Computed properties of Cd2Br3I (P-6m2)

Cd2Br3I was modelled from Mg2Br3I (P-6m2; itself a randomly generated crystal) by replacing Mg by Cd.

We optimised the atoms and lattice with plane-wave LDA in VASP, keeping the symmetry. We then ran TPSS (VASP) on the result. For comparison we relaxed it with the machine-learned potential PET-MAD-S 1.6.

Computing times, on virtual CPUs of a shared server
Method | k-points | One run
LDA (VASP) | 7×7×3 | 48 s on 1 CPU
TPSS (VASP) | 7×7×3 | 4.1 min on 1 CPU
PET-MAD-S 1.6 | n/a | under 1 s on 1 CPU
One run is the wall time to compute the 6-atom cell from scratch, at fixed geometry with those k-points, plus any analysis of its bands, orbitals and charges, which differs between methods.

A machine-learned potential finds that this structure, once disturbed, distorts and gains at least 123 meV per atom. Spin-orbit coupling is left out of the properties listed below, though the crystal holds I. The formation energy's elemental references include the Br2 molecule and the I2 molecule.

Band gap (eV): LDA gives 0.00, TPSS gives 0.45
Formation energy (eV/atom): LDA gives −0.818, PET-MAD-S 1.6 gives −0.862
Volume per atom (Å³): LDA gives 34.16, PET-MAD-S 1.6 gives 36.31
Harmonic-mean electron mass (m_e): TPSS gives 0.170
Harmonic-mean hole mass (m_e): TPSS gives 1.73
Highest TO phonon at Γ (cm⁻¹): LDA gives 196, PET-MAD-S 1.6 gives 186

It has no band gap in LDA.

At 0 K, LDA finds it unstable, with imaginary vibration at the zone centre (down to 40i cm⁻¹).

data_Cd2Br3I
_symmetry_space_group_name_H-M 'P-6m2'
_symmetry_Int_Tables_number 187
_cell_length_a 4.673
_cell_length_b 4.673
_cell_length_c 10.836
_cell_angle_alpha 90
_cell_angle_beta 90
_cell_angle_gamma 120
loop_
_atom_site_label
_atom_site_fract_x
_atom_site_fract_y
_atom_site_fract_z
Cd1 0.6667 0.3333 0.2424
Br1 0.3333 0.6667 0.2327
Br2 0.6667 0.3333 0
I1 0.6667 0.3333 0.5